Relaxed structures: P4/mbm Nb3B2(100) on P21/m Nb2Se3(10-1)

7 cells of Nb3B2(100) on 4 of Nb2Se3(10-1), with [011] along [010]; the film is strained by −1.1% and −2.5% in the plane and +1.1% along its normal. The learned potential PET-MAD placed the film on the substrate, for up to three pairs of terminations. DFT then relaxed up to 6 Å on each side of the interface, with the rest of the substrate held and the rest of the film rigid, and the same atoms of each slab alone.

The interface (56 B, 116 Nb and 48 Se atoms), relaxed in r2SCAN+rVV10:
220
Lattice="-6.9056 0 0 -3.4528 -19.9282 0 0 0 35.84" pbc="T T F"
Se -7.769 -13.483 6.582
Se -4.316 -13.483 6.582
Se -4.316 -3.519 6.582
Se -0.863 -3.519 6.582
Se -6.037 -10.204 6.72
Se -2.584 -10.204 6.72
Se -6.037 -0.24 6.72
Se -2.584 -0.24 6.72
Se -9.49 -16.47 7.081
Se -6.037 -16.47 7.081
Se -6.037 -6.506 7.081
Se -2.584 -6.506 7.081
Nb -7.763 -18.307 7.549
Nb -4.31 -18.307 7.549
Nb -7.763 -8.343 7.549
Nb -4.31 -8.343 7.549
Nb -7.767 -11.609 8.293
Nb -4.314 -11.609 8.293
Nb -4.314 -1.645 8.293
Nb -0.861 -1.645 8.293
Nb -6.044 -14.024 8.425
Nb -2.591 -14.024 8.425
Nb -6.044 -4.06 8.425
Nb -2.591 -4.06 8.425
Nb -9.493 -17.27 9.594
Nb -6.04 -17.27 9.594
Nb -6.04 -7.306 9.594
Nb -2.587 -7.306 9.594
Se -7.766 -19.161 9.886
Se -4.313 -19.161 9.886
Se -7.766 -9.197 9.886
Se -4.313 -9.197 9.886
Se -6.04 -12.133 10.094
Se -2.587 -12.133 10.094
Se -6.04 -2.169 10.094
Se -2.587 -2.169 10.094
Se -7.764 -15.264 10.24
Se -4.311 -15.264 10.24
Se -7.764 -5.3 10.24
Se -4.311 -5.3 10.24
Se -9.459 -17.398 12.544
Se -6.023 -17.363 12.458
Se -4.317 -0.604 12.482
Se -4.292 -10.573 12.648
Se -2.618 -7.426 12.602
Se -0.861 -0.69 12.586
Se -7.718 -10.621 12.682
Se -6.052 -7.457 12.693
Se -2.62 -3.678 13.002
Se -6.016 -13.574 13.06
Se -6.038 -3.657 13.109
Se -2.58 -13.577 13.179
Nb -4.284 -15.486 13.309
Nb -7.763 -15.436 13.331
Nb -7.772 -5.506 13.439
Nb -4.346 -5.515 13.435
Nb -7.563 -18.676 14.191
Nb -4.475 -18.657 14.196
Nb -7.95 -8.699 14.334
Nb -2.718 -1.253 14.293
Nb -5.938 -1.195 14.303
Nb -2.606 -11.121 14.424
Nb -4.152 -8.73 14.411
Nb -5.946 -11.178 14.457
Nb -5.738 -14.438 15.477
Nb -2.631 -4.309 15.518
Nb -6.102 -4.524 15.585
Nb -2.742 -14.549 15.667
Se -4.335 -16.519 15.809
Se -7.58 -16.263 15.757
Se -0.822 -2.419 15.769
Se -9.413 -19.098 15.859
Se -4.258 -6.386 15.918
Se -7.722 -12.501 16.016
Se -7.883 -6.328 16.01
Se -6.119 -9.236 16.061
Se -4.405 -2.413 16.141
Se -5.971 -19.45 16.161
Se -4.21 -12.367 16.192
Se -2.499 -9.424 16.306
B -5.256 -6.029 17.831
B -3.488 -3.441 17.773
B -8.137 -11.888 17.934
B -2.196 -0.546 17.919
B -4.235 -17.572 17.976
Nb -8.887 -16.919 18.022
B -2.717 -14.758 17.967
B -6.673 -9.014 17.971
Nb -4.371 -8.395 18.046
Nb -7.381 -14.173 18.123
Nb -5.856 -11.271 18.065
Nb -2.85 -5.614 18.113
Nb -10.318 -19.764 18.178
Nb -1.312 -2.808 18.173
Nb -4.752 -15.5 18.889
Nb -3.269 -12.66 18.92
Nb -1.778 -9.787 18.91
Nb -7.19 -6.912 18.92
Nb -6.193 -18.337 18.955
Nb -5.717 -4.075 18.967
Nb -4.208 -1.268 18.966
B -7.024 -16.128 19.449
B -4.057 -10.414 19.439
B -8.478 -18.957 19.462
B -5.54 -13.273 19.458
B -2.554 -7.575 19.468
B -1.065 -4.721 19.527
B -6.489 -1.853 19.507
Nb -9.106 -15.014 20.142
Nb -7.613 -12.167 20.111
Nb -6.12 -9.32 20.112
Nb -4.66 -6.482 20.069
Nb -3.193 -3.619 20.088
Nb -1.707 -0.765 20.14
Nb -3.669 -17.849 20.17
B -7.293 -19.58 20.715
B -5.815 -16.727 20.704
B -4.335 -13.887 20.693
B -2.851 -11.044 20.685
B -8.265 -8.198 20.695
B -6.781 -5.351 20.721
B -5.302 -2.483 20.733
Nb -8.084 -17.351 21.215
Nb -6.613 -14.508 21.212
Nb -5.132 -11.661 21.206
Nb -3.646 -8.813 21.204
Nb -2.172 -5.968 21.218
Nb -0.685 -3.114 21.237
Nb -6.108 -0.265 21.24
Nb -5.405 -18.758 22.098
Nb -3.931 -15.908 22.093
Nb -2.446 -13.064 22.096
Nb -7.866 -10.221 22.09
Nb -6.384 -7.373 22.089
Nb -4.902 -4.53 22.087
Nb -3.42 -1.682 22.098
B -10.001 -18.153 22.579
B -8.524 -15.308 22.572
B -7.044 -12.463 22.565
B -5.562 -9.616 22.564
B -4.083 -6.771 22.556
B -2.603 -3.923 22.562
B -1.121 -1.073 22.573
Nb -7.859 -19.281 23.228
Nb -6.379 -16.434 23.228
Nb -4.899 -13.587 23.228
Nb -3.419 -10.74 23.228
Nb -1.939 -7.893 23.228
Nb -7.365 -5.046 23.228
Nb -5.886 -2.2 23.228
B -4.24 -17.562 23.885
B -2.76 -14.715 23.885
B -8.186 -11.868 23.885
B -6.706 -9.021 23.885
B -5.226 -6.175 23.885
B -3.746 -3.328 23.885
B -2.267 -0.481 23.885
Nb -3.433 -19.791 24.324
Nb -8.859 -16.944 24.324
Nb -7.379 -14.098 24.324
Nb -5.899 -11.251 24.324
Nb -4.419 -8.404 24.324
Nb -2.939 -5.557 24.324
Nb -1.46 -2.71 24.324
Nb -6.143 -18.369 25.23
Nb -4.663 -15.522 25.23
Nb -3.183 -12.675 25.23
Nb -1.704 -9.828 25.23
Nb -7.13 -6.981 25.23
Nb -5.65 -4.135 25.23
Nb -4.17 -1.288 25.23
B -8.42 -18.988 25.66
B -6.941 -16.141 25.66
B -5.461 -13.294 25.66
B -3.981 -10.447 25.66
B -2.501 -7.601 25.66
B -1.022 -4.754 25.66
B -6.447 -1.907 25.66
Nb -3.671 -17.855 26.347
Nb -9.097 -15.008 26.347
Nb -7.617 -12.161 26.347
Nb -6.137 -9.315 26.347
Nb -4.657 -6.468 26.347
Nb -3.178 -3.621 26.347
Nb -1.698 -0.774 26.347
B -7.242 -19.604 27.044
B -5.762 -16.757 27.044
B -4.282 -13.91 27.044
B -2.803 -11.063 27.044
B -8.229 -8.216 27.044
B -6.749 -5.369 27.044
B -5.269 -2.522 27.044
Nb -8.039 -17.375 27.423
Nb -6.559 -14.528 27.423
Nb -5.08 -11.681 27.423
Nb -3.6 -8.834 27.423
Nb -2.12 -5.988 27.423
Nb -0.64 -3.141 27.423
Nb -6.066 -0.294 27.423
Nb -5.33 -18.798 28.333
Nb -3.85 -15.951 28.333
Nb -2.37 -13.104 28.333
Nb -7.796 -10.257 28.333
Nb -6.316 -7.41 28.333
Nb -4.837 -4.564 28.333
Nb -3.357 -1.717 28.333
B -9.904 -18.212 28.588
B -8.424 -15.365 28.588
B -6.945 -12.518 28.588
B -5.465 -9.671 28.588
B -3.985 -6.824 28.588
B -2.505 -3.977 28.588
B -1.025 -1.13 28.588
Nb -7.991 -19.208 29.426
Nb -6.511 -16.361 29.426
Nb -5.031 -13.514 29.426
Nb -3.551 -10.667 29.426
Nb -2.072 -7.82 29.426
Nb -7.498 -4.973 29.426
Nb -6.018 -2.126 29.426

The strained slab of P4/mbm Nb3B2(100) alone (56 B and 84 Nb atoms), relaxed in r2SCAN+rVV10:
140
Lattice="-6.9056 0 0 -3.4528 -19.9282 0 0 0 25.6" pbc="T T F"
B -4.228 -17.673 7.031
B -2.749 -14.826 7.031
B -8.175 -11.979 7.031
B -6.695 -9.132 7.031
B -5.215 -6.285 7.031
B -3.735 -3.438 7.031
B -2.256 -0.591 7.031
Nb -3.538 -19.842 7.253
Nb -8.964 -16.995 7.253
Nb -7.484 -14.148 7.253
Nb -6.005 -11.301 7.253
Nb -4.525 -8.455 7.253
Nb -3.045 -5.608 7.253
Nb -1.565 -2.761 7.253
Nb -6.223 -18.439 8.016
Nb -4.743 -15.592 8.016
Nb -3.263 -12.745 8.016
Nb -1.783 -9.899 8.016
Nb -7.209 -7.052 8.016
Nb -5.729 -4.205 8.016
Nb -4.25 -1.358 8.016
B -8.523 -19.043 8.565
B -7.043 -16.196 8.565
B -5.563 -13.349 8.565
B -4.084 -10.502 8.565
B -2.604 -7.656 8.565
B -1.124 -4.809 8.565
B -6.55 -1.962 8.565
Nb -3.7 -17.95 9.259
Nb -9.126 -15.103 9.259
Nb -7.646 -12.257 9.259
Nb -6.166 -9.41 9.259
Nb -4.687 -6.563 9.259
Nb -3.207 -3.716 9.259
Nb -1.727 -0.869 9.259
B -7.322 -19.673 9.804
B -5.842 -16.826 9.804
B -4.362 -13.979 9.804
B -2.883 -11.133 9.804
B -8.309 -8.286 9.804
B -6.829 -5.439 9.804
B -5.349 -2.592 9.804
Nb -8.102 -17.453 10.333
Nb -6.623 -14.606 10.333
Nb -5.143 -11.759 10.333
Nb -3.663 -8.912 10.333
Nb -2.183 -6.065 10.333
Nb -0.703 -3.218 10.333
Nb -6.129 -0.371 10.333
Nb -5.436 -18.853 11.21
Nb -3.956 -16.006 11.21
Nb -2.476 -13.159 11.21
Nb -7.902 -10.312 11.21
Nb -6.422 -7.465 11.21
Nb -4.943 -4.618 11.21
Nb -3.463 -1.771 11.21
B -10.029 -18.252 11.688
B -8.549 -15.405 11.688
B -7.069 -12.559 11.688
B -5.589 -9.712 11.688
B -4.11 -6.865 11.688
B -2.63 -4.018 11.688
B -1.15 -1.171 11.688
Nb -7.888 -19.375 12.349
Nb -6.408 -16.528 12.349
Nb -4.929 -13.681 12.349
Nb -3.449 -10.834 12.349
Nb -1.969 -7.987 12.349
Nb -7.395 -5.141 12.349
Nb -5.915 -2.294 12.349
B -4.269 -17.656 13.005
B -2.789 -14.809 13.005
B -8.215 -11.963 13.005
B -6.736 -9.116 13.005
B -5.256 -6.269 13.005
B -3.776 -3.422 13.005
B -2.296 -0.575 13.005
Nb -3.462 -19.885 13.445
Nb -8.888 -17.038 13.445
Nb -7.409 -14.192 13.445
Nb -5.929 -11.345 13.445
Nb -4.449 -8.498 13.445
Nb -2.969 -5.651 13.445
Nb -1.489 -2.804 13.445
Nb -6.173 -18.463 14.351
Nb -4.693 -15.616 14.351
Nb -3.213 -12.769 14.351
Nb -1.733 -9.922 14.351
Nb -7.159 -7.075 14.351
Nb -5.679 -4.229 14.351
Nb -4.2 -1.382 14.351
B -8.45 -19.082 14.78
B -6.97 -16.235 14.78
B -5.49 -13.389 14.78
B -4.011 -10.542 14.78
B -2.531 -7.695 14.78
B -1.051 -4.848 14.78
B -6.477 -2.001 14.78
Nb -3.7 -17.949 15.467
Nb -9.126 -15.102 15.467
Nb -7.646 -12.255 15.467
Nb -6.167 -9.409 15.467
Nb -4.687 -6.562 15.467
Nb -3.207 -3.715 15.467
Nb -1.727 -0.868 15.467
B -7.272 -19.698 16.164
B -5.792 -16.851 16.164
B -4.312 -14.004 16.164
B -2.832 -11.157 16.164
B -8.258 -8.31 16.164
B -6.778 -5.463 16.164
B -5.298 -2.617 16.164
Nb -8.069 -17.469 16.544
Nb -6.589 -14.622 16.544
Nb -5.109 -11.775 16.544
Nb -3.629 -8.928 16.544
Nb -2.15 -6.082 16.544
Nb -0.67 -3.235 16.544
Nb -6.096 -0.388 16.544
Nb -5.359 -18.892 17.453
Nb -3.88 -16.045 17.453
Nb -2.4 -13.198 17.453
Nb -7.826 -10.351 17.453
Nb -6.346 -7.505 17.453
Nb -4.866 -4.658 17.453
Nb -3.386 -1.811 17.453
B -9.934 -18.306 17.708
B -8.454 -15.459 17.708
B -6.974 -12.612 17.708
B -5.494 -9.765 17.708
B -4.014 -6.918 17.708
B -2.535 -4.071 17.708
B -1.055 -1.225 17.708
Nb -8.021 -19.302 18.546
Nb -6.541 -16.455 18.546
Nb -5.061 -13.608 18.546
Nb -3.581 -10.761 18.546
Nb -2.101 -7.914 18.546
Nb -7.527 -5.067 18.546
Nb -6.047 -2.22 18.546
